Relaxed point defects in BiS2 (C2/m)

Each is one defect in a periodic cell, named by the atoms that it adds and removes. Nearby atoms may have rearranged, and its site needn't be the most stable one. Unless it was free, the lattice is the bulk crystal's, which may come from another functional.

Sn in place of one S atom (Bi16S31Sn), loosely relaxed in r2SCAN+rVV10:
48
Lattice="-7.9176 -6.0319 -0.0345 0.9418 -6.0319 9.0553 -6.9757 4.0213 9.0208" pbc="T T T"
S -7.039 -3.937 3.253
Bi -8.921 -5.968 3.45
Sn -4.561 -5.716 3.489
S -4.487 -2.138 4.288
S -10.42 -4.007 4.807
S -2.534 -2.005 4.856
Bi -6.096 -8.097 5.629
Bi -5.98 -0.044 5.557
Bi -5.885 -4.185 5.736
S -8 -6.087 5.91
S 0.039 -3.957 5.921
S -7.975 -1.87 5.949
S -11.224 -2.016 7.433
S -3.383 -4.045 7.588
S -3.376 -0.01 7.619
S -3.389 -8.087 7.659
Bi -9.409 -4.09 8.034
Bi -9.411 -0.065 8.018
Bi -9.461 -8.063 8.084
Bi -1.56 -6.097 8.099
S -6.077 -9.94 8.546
S -6.087 1.831 8.512
S -6.044 -6.079 8.552
S -6.034 -1.982 8.581
S -7.913 -10.076 9.491
S -7.89 -6.052 9.496
S -7.891 -2.018 9.503
S -7.898 2.003 9.499
Bi -12.579 -2.129 9.665
Bi -4.506 -4.038 9.968
Bi -4.458 -0.065 10.041
Bi -4.493 -8.05 10.072
S -10.592 -3.985 10.39
S -10.571 -8.091 10.473
S -2.639 -6.027 10.501
S -10.602 -0.007 10.518
S -5.99 -6.028 12.171
S -13.914 -3.971 12.164
S -5.975 -1.963 12.167
Bi -7.967 -3.928 12.488
Bi -7.967 0.05 12.501
Bi -7.974 -7.945 12.582
S -11.453 -5.999 13.227
S -3.49 -4.028 13.242
S -9.378 -1.976 13.77
S -9.517 -5.887 13.865
Bi -4.952 -2.059 14.56
S -6.944 -4.029 14.903

Sn in place of one S atom (Bi16S31Sn, charge +2), relaxed in r2SCAN+rVV10:
48
Lattice="-7.9176 -6.0319 -0.0345 0.9418 -6.0319 9.0553 -6.9757 4.0213 9.0208" pbc="T T T"
S -6.982 -4.004 3.145
Bi -8.994 -5.966 3.491
S -4.48 -6.017 4.185
S -4.489 -2.034 4.163
S -10.494 -3.936 4.819
S -2.593 -1.896 4.915
Bi -6.041 -8.011 5.518
Bi -5.98 0.014 5.502
Bi -5.949 -3.984 5.572
S -7.958 -5.972 5.896
S 0.011 -4.067 5.915
S -7.915 -1.967 5.886
S -3.477 -7.886 7.556
S -11.13 -5.99 7.56
S -3.217 -4.107 7.596
S -11.441 -2.146 7.574
Bi -9.798 0.091 7.589
Bi -9.418 -4.119 8
Bi -9.31 -8.038 8.092
Bi -1.523 -5.979 8.144
S -5.568 -2.013 8.252
S -6.013 -5.979 8.535
S -5.967 1.902 8.547
S -6.019 -10.162 8.556
Sn -7.676 -1.61 9.443
S -7.703 1.161 9.407
S -7.847 -10.04 9.502
S -7.86 -5.979 9.471
Bi -4.461 -8.01 10.041
Bi -4.466 -3.984 9.957
Bi -4.315 -0.008 9.974
Bi -12.375 -2 10.097
S -10.563 0.01 10.29
S -10.464 -8.052 10.475
S -2.632 -6.076 10.545
S -10.48 -3.99 10.467
S -6.469 -1.993 11.649
S -6.041 -6.003 12.146
S -14.019 -3.98 12.132
Bi -7.966 -8.054 12.49
Bi -8.09 -4.065 12.528
Bi -8.126 0.133 12.634
S -11.651 -6.203 13.375
S -3.603 -3.825 13.356
S -9.666 -6.142 13.836
S -9.528 -2.028 13.875
S -7.001 -4.044 14.91
Bi -4.924 -2.045 15.166

Sn in place of one S atom (Bi16S31Sn, charge +4), loosely relaxed in r2SCAN+rVV10:
48
Lattice="-7.9176 -6.0319 -0.0345 0.9418 -6.0319 9.0553 -6.9757 4.0213 9.0208" pbc="T T T"
S -6.498 -4.312 3.229
Bi -8.773 -6.03 3.555
S -4.416 -1.96 4.322
S -10.383 -3.981 4.759
S -2.474 -1.995 4.929
Bi -5.959 0.055 5.601
Bi -5.923 -3.841 5.839
S -7.885 -2.124 5.8
Bi -6.093 -8.146 5.872
S 0.002 -3.993 5.865
S -7.867 -6.032 6.02
S -11.185 -2.011 7.221
S -3.359 -8.04 7.71
S -3.355 -4.032 7.683
S -3.352 0.054 7.7
Bi -9.353 -4.014 8.023
Bi -9.384 0.017 8.026
Bi -9.502 -8.013 8.144
Bi -1.534 -6.038 8.224
S -6.158 -9.774 8.544
S -6.188 1.673 8.504
S -5.993 -2.068 8.571
S -6.065 -6.049 8.71
Bi -12.834 -2.071 9.113
S -7.87 -1.978 9.441
S -7.896 -10.015 9.621
S -7.932 -5.975 9.606
S -7.913 1.969 9.607
Bi -4.461 -7.963 10.129
Bi -4.501 -4.047 10.065
Bi -4.479 -0.045 10.102
S -10.688 -3.867 10.404
S -10.647 -0.156 10.426
S -10.553 -8.03 10.566
S -2.594 -6.042 10.604
Sn -11.596 -2.01 11.947
S -6.121 -1.999 12.127
S -6.046 -5.968 12.235
S -13.474 -3.736 12.273
Bi -8.121 -8.008 12.364
Bi -7.938 -4.064 12.498
Bi -8.225 -0.08 12.53
S -11.409 -6.021 13.238
S -3.466 -4.107 13.231
S -9.878 -1.89 13.673
S -9.453 -6.141 13.791
Bi -5.007 -2.049 14.455
S -7.049 -3.984 14.95

Sn in place of one S atom (Bi16S31Sn, charge -1, atomic moments summing to 0.7 μB), loosely relaxed in r2SCAN+rVV10:
48
Lattice="-7.9176 -6.0319 -0.0345 0.9418 -6.0319 9.0553 -6.9757 4.0213 9.0208" pbc="T T T"
S -7.027 -3.995 3.219
Bi -8.922 -6.044 3.414
Sn -4.615 -6.001 3.722
S -4.49 -2.154 4.233
S -10.435 -4.026 4.75
S -2.55 -1.996 4.846
Bi -5.962 -0.046 5.496
Bi -5.963 -7.901 5.719
Bi -5.949 -4.171 5.713
S -8.06 -6.043 5.906
S -7.959 -1.887 5.873
S -0.005 -4.052 5.96
S -11.25 -2.004 7.446
S -3.394 -8.045 7.593
S -3.386 -4.011 7.578
S -3.382 0.015 7.621
Bi -9.455 -8.026 8.047
Bi -1.534 -6.02 8
Bi -9.431 -4.023 8.016
Bi -9.422 -0.002 8.004
S -6.075 -9.99 8.53
S -6.034 -6.051 8.513
S -6.069 1.876 8.525
S -6.033 -1.987 8.562
S -7.916 -10.064 9.471
S -7.881 -6.026 9.455
S -7.894 -1.986 9.473
S -7.907 2.048 9.464
Bi -12.502 -2.033 9.773
Bi -4.459 -8.052 10.017
Bi -4.479 -4.018 9.985
Bi -4.498 -0.013 10.021
S -10.575 -4.001 10.397
S -10.603 -0.039 10.397
S -10.568 -8.064 10.453
S -2.636 -6.04 10.452
S -5.995 -6.038 12.127
S -13.979 -4.042 12.232
S -6.003 -1.999 12.156
Bi -7.974 -8.032 12.511
Bi -7.976 -3.99 12.532
Bi -7.981 -0.021 12.597
S -3.513 -3.98 13.199
S -11.473 -5.895 13.276
S -9.517 -6.023 13.857
S -9.382 -2.08 13.863
Bi -4.986 -1.969 14.558
S -6.905 -4.053 14.912

Sn in place of one S atom (Bi16S31Sn, charge +1, atomic moments summing to 0.6 μB), relaxed in r2SCAN+rVV10:
48
Lattice="-7.9176 -6.0319 -0.0345 0.9418 -6.0319 9.0553 -6.9757 4.0213 9.0208" pbc="T T T"
S -6.983 -4.016 3.135
Bi -8.953 -6.006 3.45
S -4.473 -6.028 4.163
S -4.482 -2.039 4.175
S -10.488 -4 4.832
S -2.566 -1.941 4.878
Bi -6.013 -8.032 5.524
Bi -5.99 0.005 5.499
Bi -5.955 -4.004 5.576
S -7.957 -6.008 5.876
S 0.04 -4.074 5.877
S -7.914 -2.012 5.882
S -3.323 0.024 7.544
S -3.408 -7.899 7.595
S -3.245 -4.106 7.564
S -11.325 -2.025 7.6
Bi -9.524 0.193 7.872
Bi -9.4 -8.055 8.045
Bi -9.425 -4.128 8.027
Bi -1.459 -5.997 8.14
S -5.62 -2.125 8.201
S -6.057 -6.067 8.526
S -6.037 2.047 8.546
S -6.008 -10.11 8.559
Sn -7.717 -1.891 9.422
S -7.853 -10.006 9.481
S -7.9 -6.015 9.472
S -7.888 1.923 9.454
Bi -4.473 -4.008 9.895
Bi -4.445 -0.05 9.891
Bi -4.457 -7.981 10.043
Bi -12.341 -1.99 10.067
S -10.541 -8.051 10.446
S -10.538 0.041 10.389
S -2.628 -6.031 10.53
S -10.57 -4.088 10.457
S -6.47 -2.069 11.619
S -6.059 -6.047 12.148
S -13.981 -3.998 12.127
Bi -8.006 -8.083 12.521
Bi -8.114 -4.123 12.526
Bi -8.089 0.078 12.57
S -11.583 -6.216 13.403
S -3.602 -3.832 13.393
S -9.518 -2.032 13.843
S -9.607 -6.15 13.916
S -6.974 -4.014 14.879
Bi -4.836 -2.025 15.232

Sn in place of one S atom (Bi16S31Sn, charge +3, atomic moments summing to 0.7 μB), relaxed in r2SCAN+rVV10:
48
Lattice="-7.9176 -6.0319 -0.0345 0.9418 -6.0319 9.0553 -6.9757 4.0213 9.0208" pbc="T T T"
S -6.994 -4.004 3.151
Bi -9.014 -5.959 3.508
S -4.496 -6.008 4.183
S -4.495 -2.051 4.157
S -10.51 -3.936 4.839
S -2.61 -1.898 4.926
Bi -6.058 -7.992 5.52
Bi -5.984 0.012 5.482
Bi -5.949 -3.981 5.58
S -7.98 -5.965 5.915
S 0.011 -4.058 5.921
S -7.926 -1.96 5.896
S -3.484 -7.868 7.541
Bi -9.829 0.105 7.501
S -3.215 -4.097 7.597
S -11.447 -2.131 7.573
S -3.249 0.02 7.627
Bi -9.436 -4.136 7.961
Bi -9.314 -8.042 8.104
Bi -1.525 -5.957 8.12
S -5.542 -2.04 8.242
S -6.018 -6.006 8.547
S -6.016 -10.142 8.559
S -5.955 1.892 8.554
Sn -7.606 -1.593 9.449
S -7.654 1.088 9.362
S -7.841 -10.036 9.507
S -7.863 -5.948 9.48
Bi -4.455 -8.012 10.027
Bi -4.443 -4.014 9.969
Bi -12.342 -1.951 10.121
Bi -4.253 0.013 10.063
S -10.52 -0.01 10.276
S -10.461 -8.066 10.496
S -2.61 -6.095 10.534
S -10.465 -3.964 10.467
S -6.468 -1.996 11.651
S -6.047 -6.015 12.137
S -14.044 -3.971 12.129
Bi -7.968 -8.073 12.494
Bi -8.095 -4.076 12.51
Bi -8.147 0.137 12.649
S -11.674 -6.192 13.384
S -3.612 -3.817 13.362
S -9.684 -6.139 13.811
S -9.541 -2.033 13.852
S -7.008 -4.049 14.904
Bi -4.919 -2.046 15.171

Ti in place of one Bi atom (Bi15S32Ti, charge -1), relaxed in r2SCAN+rVV10:
48
Lattice="-7.9176 -6.0319 -0.0345 0.9418 -6.0319 9.0553 -6.9757 4.0213 9.0208" pbc="T T T"
S -6.977 -3.979 3.149
Bi -8.943 -6.071 3.276
S -4.447 -6.058 4.23
S -4.428 -2.035 4.179
S -10.437 -4.102 4.733
S -2.497 -1.929 4.833
Bi -5.968 -8.028 5.547
Bi -5.966 -4.049 5.545
Bi -5.946 0.032 5.511
S -7.937 -6.005 5.81
S -7.88 -1.958 5.888
S -0.001 -4.03 5.95
S -11.106 -1.896 7.171
S -3.291 -0.108 7.547
S -3.344 -4.034 7.612
S -3.426 -8.096 7.661
Bi -9.368 -4.117 7.966
Bi -9.465 -8.142 8.122
Bi -1.516 -6.221 8.335
Bi -9.384 0.079 8.356
S -5.665 2.229 8.42
S -6.07 -1.893 8.512
S -6.063 -6.115 8.593
S -5.962 -10.282 8.661
Ti -12.193 -2.191 9.094
S -7.923 -5.946 9.494
S -7.888 -2.081 9.484
S -7.823 -10.238 9.587
Bi -4.536 -3.976 9.949
Bi -4.539 0.151 9.859
S -8.428 1.932 9.98
Bi -4.512 -8.208 10.055
S -10.703 -3.773 10.243
S -10.935 -0.444 10.395
S -10.616 -8.015 10.47
S -2.822 -5.933 10.577
S -13.955 -4.038 12.135
S -6.072 -5.984 12.181
S -6.03 -1.941 12.175
Bi -8.001 0.074 12.536
Bi -7.98 -8.032 12.564
Bi -7.995 -3.92 12.562
S -11.403 -5.94 13.153
S -3.52 -3.97 13.208
S -9.481 -5.926 13.836
S -9.513 -1.98 13.973
Bi -4.992 -1.956 14.573
S -6.937 -3.976 14.975

Ti in place of one Bi atom (Bi15S32Ti, charge +1), relaxed in r2SCAN+rVV10:
48
Lattice="-7.9176 -6.0319 -0.0345 0.9418 -6.0319 9.0553 -6.9757 4.0213 9.0208" pbc="T T T"
S -7.232 -7.723 3.246
S -7.206 -4.249 3.202
Ti -8.66 -5.983 4.032
S -4.4 -1.902 4.14
S -4.463 -6.031 4.153
S -2.404 -1.881 4.594
S -10.391 -4.251 4.718
Bi -5.84 -3.933 5.51
Bi -5.912 -8.09 5.575
Bi -5.986 0.041 5.571
S 0.029 -4.038 5.835
S -7.907 -2.037 5.884
S -7.847 -5.928 6.091
S -3.399 -4.002 7.541
S -11.307 -2.025 7.527
S -3.424 -8.024 7.558
S -3.371 0.025 7.568
Bi -9.442 -8.055 8.08
Bi -1.505 -6.02 8.086
Bi -9.465 -3.986 8.127
Bi -9.462 0.023 8.053
S -6.071 -10.037 8.522
S -6.063 -2.091 8.525
S -6.09 1.987 8.512
S -6.057 -6.079 8.641
S -7.918 -10.048 9.452
S -7.892 -1.941 9.487
S -7.929 2.03 9.453
S -7.91 -6.042 9.555
Bi -12.447 -2.008 9.884
Bi -4.537 -0.036 9.892
Bi -4.478 -7.995 9.965
Bi -4.484 -4.062 9.967
S -10.596 -8.04 10.425
S -10.576 -0.041 10.434
S -2.604 -6.041 10.457
S -10.625 -4.041 10.473
S -6.005 -2.041 12.131
S -6.068 -6.109 12.198
Bi -7.975 -4.034 12.421
Bi -8 -0.011 12.421
Bi -8.019 -8.063 12.556
S -11.47 -5.996 13.215
S -3.489 -4.119 13.195
S -9.519 -5.972 13.831
S -9.488 -1.977 13.777
Bi -5.046 -2.055 14.569
S -6.998 -4.022 14.872

Ti in place of one Bi atom (Bi15S32Ti, atomic moments summing to 0.9 μB), loosely relaxed in r2SCAN+rVV10:
48
Lattice="-7.9176 -6.0319 -0.0345 0.9418 -6.0319 9.0553 -6.9757 4.0213 9.0208" pbc="T T T"
S -6.947 -4.039 3.12
Bi -8.904 -6.023 3.388
S -4.435 -6.008 4.205
S -4.445 -2.056 4.161
S -10.433 -4.037 4.758
S -2.52 -1.963 4.839
Bi -5.944 -7.992 5.534
Bi -5.945 -0.01 5.477
Bi -5.965 -4.035 5.552
S -7.938 -6.014 5.852
S 0.021 -4.009 5.924
S -7.909 -1.982 5.854
S -11.331 -1.977 7.435
S -3.378 -8.065 7.56
S -3.36 -4.014 7.605
S -3.379 -0.02 7.582
Bi -9.461 -0.045 8.044
Bi -9.456 -8.047 8.082
Bi -1.526 -6.061 8.121
Bi -9.49 -4.022 8.077
S -6.064 -6.024 8.548
S -6.013 -10.318 8.628
S -6.07 -2.031 8.562
S -5.976 2.179 8.657
S -7.885 -10.13 9.53
S -7.917 -5.967 9.482
S -7.921 -2.006 9.494
S -7.877 2.057 9.537
Ti -12.331 -2.094 9.568
Bi -4.49 -8.184 9.933
Bi -4.503 -4.067 9.975
Bi -4.535 -0.004 9.952
S -10.744 -0.245 10.339
S -10.764 -3.846 10.379
S -10.589 -8.02 10.458
S -2.698 -6.125 10.48
S -6.045 -6.01 12.142
S -13.931 -3.999 12.143
S -6.041 -1.976 12.155
Bi -7.976 -8.064 12.491
Bi -7.979 -3.987 12.526
Bi -7.983 0.041 12.545
S -11.411 -5.973 13.176
S -3.503 -4.004 13.186
S -9.476 -6.025 13.822
S -9.486 -1.989 13.909
Bi -4.986 -1.982 14.559
S -6.933 -4.006 14.927

Ti in place of one Bi atom (Bi15S32Ti, charge -2, atomic moments summing to 0.8 μB), loosely relaxed in r2SCAN+rVV10:
48
Lattice="-7.9176 -6.0319 -0.0345 0.9418 -6.0319 9.0553 -6.9757 4.0213 9.0208" pbc="T T T"
S -6.973 -4.023 3.134
Bi -8.948 -6.086 3.286
S -4.45 -6.067 4.225
S -4.44 -2.04 4.201
S -10.412 -4.075 4.718
S -2.502 -1.963 4.84
Bi -5.955 -8.041 5.534
Bi -5.982 -4.064 5.553
Bi -5.95 0.029 5.552
S -7.924 -6.059 5.791
S -7.88 -1.982 5.841
S 0.007 -4.038 5.938
S -11.088 -1.954 7.271
S -3.275 -0.066 7.533
S -3.422 -8.097 7.638
S -3.358 -4.027 7.587
Bi -9.386 -3.995 7.949
Bi -9.462 -8.101 8.126
Bi -9.421 0.053 8.33
Bi -1.501 -6.217 8.367
S -5.699 2.193 8.41
S -6.061 -1.832 8.491
S -5.97 -10.291 8.647
S -6.085 -6.111 8.581
Ti -12.326 -2.126 9.265
S -7.934 -6.005 9.521
S -7.865 -2.055 9.483
S -7.87 -10.178 9.582
Bi -4.515 0.272 9.832
Bi -4.537 -3.944 9.92
Bi -4.533 -8.205 10.015
S -8.479 1.939 10.008
S -10.637 -3.777 10.282
S -10.907 -0.38 10.43
S -10.592 -8.062 10.47
S -2.864 -5.925 10.566
S -13.942 -4.048 12.113
S -6.039 -5.986 12.196
S -6.013 -1.949 12.19
Bi -7.961 -8.029 12.486
Bi -7.979 -3.952 12.533
Bi -7.991 0.045 12.526
S -11.386 -5.976 13.147
S -3.507 -3.994 13.23
S -9.457 -5.958 13.813
S -9.506 -2.009 13.945
Bi -4.968 -1.979 14.599
S -6.937 -3.984 14.966
